Relaxed crystal structures

Hg4TeSeS2 (I-4), relaxed in r2SCAN+rVV10:
{"group": "I-4", "cell": {"a": 6.121, "c": 12.194}, "sites": [["Hg", "8g", 0.2256, 0.2407, 0.129], ["S", "2a", 0, 0, 0], ["Te", "2b", 0, 0, 0.5], ["S", "2c", 0, 0.5, 0.25], ["Se", "2d", 0, 0.5, 0.75]]}

Hg4TeSeS2 (I-42m), relaxed in HSEsol:
{"group": "I-42m", "cell": {"a": 6.07, "c": 12.139}, "sites": [["Hg", "8i", 0.2409, 0.2409, 0.3652], ["Te", "2a", 0, 0, 0], ["Se", "2b", 0, 0, 0.5], ["S", "4d", 0, 0.5, 0.25]]}
